Relaxed structures from a DFT study of a regular In-O bond near the interface of amorphous Al2O3 on amorphous InGaZnO4

They can include metastable forms and reference structures, such as a clean host or a free molecule. Learned potentials proposed many of the starting structures, and made any amorphous part.

A reaction's end (Al52Ga20H2In20O158Zn20), relaxed in HSE06:
272
Lattice="11 0 0 0 11 0 0 0 25.6374" pbc="T T T"
O 7.598 9.475 0.157
O 0.266 9.903 0.22
Ga 8.306 3.748 0.299
In 2.586 3.952 0.488
O 5.705 7.208 0.622
Zn 6.916 0.216 0.654
Zn 3.538 0.543 0.667
In 9.412 9.068 1.028
Ga 5.688 5.307 1.063
O 8.982 5.325 1.066
In 10.959 6.13 1.145
In 3.581 7.53 1.062
O 1.397 7.709 1.106
O 5.828 3.207 1.167
O 3.838 5.409 1.269
O 3.05 2.206 1.637
O 9.078 2.684 1.615
Zn 10.989 2.878 1.616
O 3.338 9.809 1.593
O 0.37 0.945 1.718
Zn 1.456 9.642 1.818
O 0.923 4.467 2.178
H 6.871 8.023 2.155
O 5.82 0.265 2.332
O 9.692 7.519 2.5
O 8.789 10.539 2.482
Ga 5.813 2.093 2.564
H 7.382 8.313 2.627
O 6.377 5.552 2.844
Zn 8.429 5.782 2.917
Ga 10.351 0.278 3.08
O 4.317 7.709 3.077
Ga 2.847 2.02 3.437
Zn 8.851 2.854 3.525
O 0.405 9.718 3.484
In 4.256 9.882 3.486
O 1.087 6.708 3.699
O 7.164 2.041 3.813
O 4.607 2.654 3.88
Ga 10.763 7.961 3.942
Zn 5.011 4.671 3.969
Ga 1.361 4.866 3.962
O 2.889 0.349 4.136
In 7.359 10.903 4.153
O 9.288 4.555 4.26
Zn 2.901 7.105 4.265
In 6 7.356 4.346
O 1.639 3.002 4.363
O 10.109 1.447 4.479
O 5.963 9.43 4.535
O 3.223 5.168 4.556
O 7.877 6.913 5.035
Zn 1.591 10.175 5.035
O 2.95 8.821 5.127
Ga 5.705 2.413 5.513
O 6.17 4.214 5.528
O 8.742 10.067 5.504
Zn 0.134 2.956 5.678
O 10.623 8.104 5.733
O 0.864 4.913 5.882
O 6.611 0.914 5.971
In 8.24 5.014 5.958
O 5.022 6.834 6.147
In 2.794 4.04 6.374
In 9.756 0.543 6.486
O 4.139 2.325 6.587
In 8.662 8.233 6.588
Zn 0.282 6.543 6.72
O 0.809 10.739 6.728
In 3.849 8.311 6.939
O 9.732 2.602 7.035
Zn 2.74 0.945 7.115
O 1.495 2.54 7.19
O 4.146 10.402 7.301
Zn 5.628 5.398 7.399
O 9.397 6.306 7.373
O 1.723 7.705 7.62
In 6.368 10.82 7.672
O 7.429 4.438 7.789
O 7.059 8.818 7.817
Ga 0.813 9.319 7.929
O 3.983 4.494 8.009
O 8.44 0.423 8.159
In 8.085 2.559 8.509
Ga 4.411 2.722 8.566
O 6.08 1.896 8.666
O 10.126 9.058 8.653
In 0.244 3.021 8.816
Zn 8.562 5.512 9.017
O 4.192 8.336 9.032
O 3.332 1.174 9.119
Ga 3.885 10.23 9.195
O 5.91 6.116 9.286
O 1.972 9.777 9.356
O 10.967 1.099 9.56
O 9.438 3.79 9.635
Zn 2.25 7.603 9.587
In 6.29 8.143 9.647
O 5.699 10.387 9.787
O 1.659 3.904 10.023
In 9.367 10.929 9.994
Zn 1.669 0.519 10.152
O 8.325 7.056 10.229
Ga 9.982 7.908 10.156
O 4.509 3.442 10.38
Ga 4.694 5.299 10.379
O 0.483 6.931 10.405
Zn 6.139 1.241 10.561
O 8.09 1.503 10.597
O 3.215 6.435 10.773
Ga 2.86 3.031 11.196
O 9.743 9.376 11.317
In 1.187 5.332 11.614
O 2.179 1.424 11.727
In 9.192 2.845 11.741
O 3.38 9.366 11.866
O 5.439 5.937 12.038
Zn 7.54 6.271 11.975
Ga 4.222 7.523 11.992
O 5.891 8.488 11.958
O 5.256 1.217 12.246
O 10.939 3.701 12.266
O 8.111 4.517 12.403
Zn 4.991 10.333 12.423
O 2.838 4.271 12.52
O 10.132 1.093 12.802
Ga 0.953 1.272 13.078
Ga 9.791 8.937 13.116
O 8.296 7.755 13.218
Zn 4.351 4.902 13.446
O 0.542 8.28 13.439
Ga 2.286 9.114 13.351
O 3.267 7.358 13.528
Ga 5.937 2.038 13.702
O 0.596 5.616 13.659
O 7.787 2.184 13.79
Ga 6.685 8.434 13.769
O 1.539 10.754 13.935
O 5.873 3.84 14.031
Al 0.059 4 14.051
Al 7.756 4.057 14.067
O 6.244 10.183 14.082
O 1.02 2.548 14.347
O 9.487 9.935 14.607
Al 0.652 6.983 14.667
In 9.306 1.066 14.797
O 9.448 3.82 14.849
O 7.475 5.576 15.047
O 3.113 9.23 15.125
O 5.748 7.604 15.228
Al 3.649 7.507 15.339
O 5.319 1.449 15.384
O 4.133 5.699 15.36
O 10.204 7.236 15.619
Al 1.953 10.439 15.675
Al 6.186 10.93 15.68
Al 5.836 5.683 15.83
O 1.98 6.775 15.76
O 3.081 3.408 15.855
Al 1.413 2.531 16.097
O 0.676 4.271 16.132
Al 2.459 5.052 16.105
Al 8.641 6.491 16.066
Al 9.834 8.972 16.065
O 7.825 0.316 16.226
O 2.246 1.004 16.324
Al 4.603 2.76 16.425
O 8.193 8.246 16.375
O 0.468 9.663 16.386
O 10.534 1.877 16.459
Al 9.835 3.579 16.668
O 5.755 4.098 16.785
O 5.536 9.749 16.802
Al 6.513 8.213 16.935
O 8.084 2.808 17.245
O 8.934 5.142 17.205
O 3.966 7.665 17.301
O 6.662 6.386 17.366
Al 7.291 4.319 17.625
O 2.728 10.164 17.7
Al 7.902 1.154 17.778
Al 4.191 9.312 17.848
O 4.298 1.932 17.938
O 2.53 5.217 17.873
O 1.54 2.579 18.075
Al 0.985 9.582 18.096
Al 2.635 1.057 18.153
Al 2.737 6.881 18.341
O 10.322 3.513 18.504
Al 10.89 1.793 18.648
Al 1.148 4.311 18.628
O 1.377 7.949 18.576
O 10.193 9.092 18.572
O 6.489 0.537 18.651
O 6.731 8.489 18.717
O 0.869 0.207 18.838
O 9.329 0.814 18.753
O 0.116 5.751 18.894
Al 7.205 6.78 19.148
Al 9.459 5.049 19.212
O 7.465 4.741 19.334
O 8.941 6.832 19.333
Al 10.693 7.438 19.281
Al 5.119 1.508 19.475
O 4.55 9.35 19.631
Al 9.484 10.306 19.654
Al 6.38 9.966 19.79
O 3.34 0.885 19.89
O 3.47 6.741 19.948
O 1.872 4.252 20.343
O 5.955 6.387 20.356
O 0.45 1.917 20.452
O 5.985 2.803 20.457
O 7.994 10.173 20.499
Al 0.97 0.202 20.722
Al 4.852 7.767 20.735
Al 6.156 4.623 20.788
O 5.571 0.353 20.881
O 9.771 4.705 20.941
O 2.059 9.76 20.85
Al 3.751 10.466 20.945
O 0.105 7.473 21.006
Al 2.953 5.476 21.054
O 10.439 10.378 21.087
O 6.204 8.787 21.449
Al 1.301 3.006 21.47
O 4.376 4.571 21.641
Al 6.6 1.663 21.811
Al 0.062 5.776 21.803
Al 1.66 8.172 21.766
O 3.616 8.254 21.995
O 1.83 6.285 22.148
Al 7.594 9.621 22.125
O 8.261 2.346 22.244
O 7.186 4.848 22.305
Al 8.874 4.198 22.388
O 0.994 0.467 22.535
O 2.687 2.455 22.499
O 0.442 3.98 22.632
O 3.86 10.939 22.75
Al 4.143 3.359 22.91
Al 10.605 10.239 22.869
O 6.998 0.11 22.997
O 9.059 9.072 22.977
O 5.603 2.38 23.125
O 9.792 5.933 23.081
Al 2.462 0.854 23.302
O 0.764 8.855 23.267
O 5.043 6.465 23.599
Al 4.149 7.925 23.621
Al 6.58 5.755 23.707
Al 9.29 7.459 23.744
Al 5.351 10.851 23.714
Al 8.694 1.719 23.859
O 9.986 0.527 24.173
O 9.311 3.54 24.194
O 7.592 7.156 24.17
O 5.366 9.142 24.219
Al 0.099 3.923 24.322
O 4.061 3.471 24.676
O 2.838 8.061 24.756
O 2.137 0.531 24.96
Al 5.711 2.636 25.021
Al 1.047 8.392 25
O 6.689 4.615 25.106
Al 6.562 8.224 25.144
O 5.193 0.804 25.218
O 7.501 1.958 25.172
O 1.002 5.12 25.216
O 10.274 7.656 25.211
O 0.564 2.56 25.328
Al 0.426 0.736 25.486

A reaction's end (Al52Ga20H2In20O158Zn20), relaxed in HSE06:
272
Lattice="11 0 0 0 11 0 0 0 25.6374" pbc="T T T"
O 0.332 9.889 0.141
O 7.563 9.41 0.22
Ga 8.29 3.715 0.276
In 2.582 3.915 0.483
Zn 6.861 0.183 0.603
O 5.669 7.168 0.626
Zn 3.592 0.506 0.665
In 9.48 9 0.838
O 8.987 5.318 0.979
Ga 5.667 5.274 1.055
In 10.97 6.097 1.099
In 3.56 7.502 1.102
O 1.378 7.687 1.073
O 5.885 3.16 1.195
O 3.822 5.37 1.313
O 3.317 9.75 1.545
O 3.097 2.193 1.61
O 9.033 2.685 1.619
Zn 10.939 2.861 1.601
O 0.506 0.954 1.674
Zn 1.446 9.617 1.804
O 9.054 10.699 2.04
O 5.616 0.239 2.187
O 0.878 4.448 2.167
O 9.69 7.529 2.406
Ga 5.759 2.014 2.589
H 8.399 10.296 2.674
O 6.349 5.58 2.825
Zn 8.411 5.76 2.811
Ga 10.498 0.338 3.052
O 4.288 7.769 3.132
Ga 2.82 1.984 3.4
In 4.268 9.927 3.43
Zn 8.713 2.769 3.526
O 0.401 9.716 3.485
H 7.771 9.658 3.592
O 1.138 6.715 3.699
O 7.036 1.87 3.949
O 4.563 2.635 3.886
Zn 4.924 4.688 3.933
Ga 10.765 7.922 3.87
Ga 1.301 4.847 3.953
O 2.827 0.296 4.072
O 9.103 4.528 4.181
In 6.048 7.412 4.206
O 10.035 1.494 4.335
O 1.631 2.961 4.339
Zn 2.917 7.122 4.509
O 3.152 5.16 4.583
In 7.378 10.895 4.821
O 7.902 7.036 4.929
O 5.693 9.489 4.92
Zn 1.59 10.126 5.09
O 2.964 8.822 5.353
Ga 5.678 2.415 5.528
O 6.085 4.224 5.468
Zn 0.026 2.653 5.615
O 10.582 8.036 5.647
O 0.676 4.765 5.804
In 8.085 5.09 5.849
O 5.121 6.807 6.005
O 8.897 10.239 6.064
In 2.666 3.944 6.298
O 6.627 1.069 6.369
O 4.098 2.301 6.592
Zn 0.114 6.408 6.615
In 8.678 8.26 6.604
In 4.565 8.672 6.715
O 0.999 10.606 6.891
O 1.401 2.445 7.113
O 9.721 2.335 7.2
Zn 2.711 0.889 7.323
Zn 5.527 5.39 7.301
O 9.209 6.318 7.305
In 9.973 0.227 7.497
O 1.532 7.34 7.612
O 6.815 8.859 7.649
O 7.36 4.366 7.682
O 4.16 10.515 7.744
O 3.869 4.558 7.935
Ga 0.976 9.041 7.923
In 6.291 10.948 8.123
In 8.018 2.553 8.485
Ga 4.345 2.819 8.483
O 10.194 8.988 8.504
In 0.21 3.044 8.737
O 8.29 0.345 8.802
O 5.98 1.967 8.836
O 4.233 8.017 8.792
Zn 8.366 5.575 8.943
O 3.06 1.689 9.235
Zn 2.335 6.931 9.238
O 6.053 5.99 9.283
O 1.954 9.697 9.4
O 10.838 1.031 9.459
O 9.413 3.939 9.527
In 6.36 8.045 9.525
Ga 3.804 9.665 9.521
O 1.542 4.044 9.942
Zn 1.618 0.472 10.014
O 5.614 10.067 10.034
Ga 10.02 8.014 10.117
O 8.305 7.179 10.19
O 4.575 3.495 10.392
Ga 4.798 5.308 10.431
O 0.433 6.908 10.427
In 9.281 0.342 10.746
Zn 5.957 2.03 10.796
O 7.923 1.975 10.803
O 3.283 6.391 10.756
Ga 2.764 2.983 10.929
O 9.734 9.406 11.369
O 2.017 1.433 11.596
In 9.168 3.377 11.57
In 1.205 5.374 11.651
O 3.498 9.322 11.688
Zn 7.502 6.513 12.025
Ga 4.282 7.48 12.027
O 5.429 5.905 12.091
Zn 5.281 10.295 12.128
O 5.972 8.381 12.153
O 5.265 1.196 12.327
O 10.946 3.732 12.32
O 2.815 4.161 12.385
O 8.047 4.758 12.502
O 10.081 0.988 12.645
Ga 0.901 1.267 12.991
Ga 9.844 8.947 13.172
Ga 2.355 9.145 13.241
O 8.356 7.79 13.349
Zn 4.29 4.742 13.413
O 0.592 8.306 13.425
O 3.227 7.406 13.49
O 0.671 5.628 13.697
Ga 5.974 1.964 13.797
O 1.59 10.766 13.824
O 7.811 2.225 13.898
Ga 6.739 8.484 13.915
O 5.851 3.785 14.011
Al 0.063 4.034 14.124
Al 7.714 4.09 14.106
O 6.374 10.251 14.127
O 0.871 2.459 14.336
Al 0.688 7.035 14.668
O 9.547 9.965 14.669
In 9.3 1.061 14.8
O 9.426 3.936 14.869
O 7.415 5.587 15.096
O 3.159 9.27 15.066
O 4.106 5.705 15.288
Al 3.648 7.538 15.317
O 5.72 7.617 15.28
O 5.333 1.435 15.467
O 10.239 7.268 15.63
Al 1.969 10.457 15.573
Al 6.227 10.931 15.741
O 3.065 3.401 15.79
O 1.997 6.812 15.778
Al 5.781 5.723 15.856
O 0.688 4.271 16.045
Al 8.677 6.492 16
Al 1.389 2.52 16.068
Al 2.455 5.061 16.06
Al 9.853 8.992 16.167
O 7.862 0.324 16.279
O 2.23 0.999 16.289
O 0.538 9.662 16.334
Al 4.582 2.776 16.426
O 8.18 8.223 16.352
O 10.492 1.901 16.457
Al 9.776 3.594 16.67
O 5.708 4.126 16.785
O 5.561 9.739 16.829
Al 6.52 8.196 16.97
O 8.926 5.189 17.207
O 8.05 2.864 17.251
O 3.956 7.676 17.286
O 6.603 6.377 17.42
Al 7.253 4.394 17.616
O 2.766 10.193 17.71
Al 7.898 1.207 17.797
O 2.523 5.211 17.833
Al 4.203 9.312 17.849
O 4.268 1.968 17.943
O 1.53 2.586 18.032
Al 1.036 9.604 18.037
Al 2.634 1.062 18.129
Al 2.721 6.881 18.305
O 10.162 9.111 18.427
O 10.326 3.534 18.474
O 1.37 7.971 18.549
O 6.477 0.566 18.637
Al 10.887 1.809 18.631
Al 1.152 4.314 18.615
O 6.755 8.495 18.734
O 0.86 0.209 18.797
O 9.325 0.852 18.761
O 0.125 5.764 18.857
Al 9.459 5.069 19.185
Al 7.212 6.785 19.173
Al 10.698 7.451 19.238
O 7.469 4.768 19.336
O 8.953 6.856 19.335
Al 5.109 1.532 19.467
O 4.564 9.354 19.626
Al 9.496 10.311 19.601
Al 6.388 9.984 19.782
O 3.323 0.9 19.884
O 3.467 6.744 19.912
O 1.881 4.247 20.315
O 0.467 1.916 20.419
O 5.989 2.817 20.438
O 5.958 6.398 20.376
O 8.014 10.18 20.47
Al 0.998 0.197 20.679
Al 4.855 7.774 20.725
Al 6.158 4.63 20.789
O 2.084 9.748 20.808
O 5.572 0.37 20.861
O 9.786 4.692 20.898
Al 3.759 10.478 20.915
Al 2.961 5.477 21.024
O 0.116 7.478 20.963
O 10.472 10.346 21.027
Al 1.317 2.997 21.449
O 6.209 8.807 21.437
O 4.378 4.577 21.623
Al 1.68 8.164 21.727
Al 6.605 1.676 21.797
Al 0.068 5.769 21.756
O 3.622 8.218 21.989
O 1.826 6.274 22.112
Al 7.613 9.627 22.098
O 8.277 2.333 22.21
O 7.205 4.839 22.29
Al 8.895 4.184 22.355
O 1.022 0.467 22.489
O 2.707 2.463 22.48
O 0.441 3.964 22.601
O 3.873 10.918 22.713
Al 10.637 10.23 22.824
Al 4.154 3.377 22.91
O 9.073 9.058 22.943
O 7.007 0.103 22.971
O 9.785 5.912 23.022
O 5.622 2.412 23.102
O 0.806 8.858 23.218
Al 2.49 0.854 23.268
O 5.063 6.433 23.586
Al 4.163 7.886 23.613
Al 6.598 5.726 23.702
Al 9.283 7.431 23.68
Al 5.361 10.809 23.674
Al 8.713 1.705 23.829
O 10.009 0.506 24.124
O 9.316 3.527 24.163
O 7.603 7.132 24.179
O 5.378 9.11 24.206
Al 0.104 3.904 24.293
O 4.076 3.473 24.677
O 2.859 8.005 24.747
O 2.191 0.555 24.927
Al 1.096 8.372 24.945
Al 5.727 2.627 25.009
O 5.203 0.795 25.146
O 7.514 1.935 25.136
O 6.671 4.577 25.096
O 10.325 7.616 25.105
O 1.024 5.092 25.184
Al 6.544 8.177 25.165
O 0.551 2.548 25.307
Al 0.485 0.727 25.452
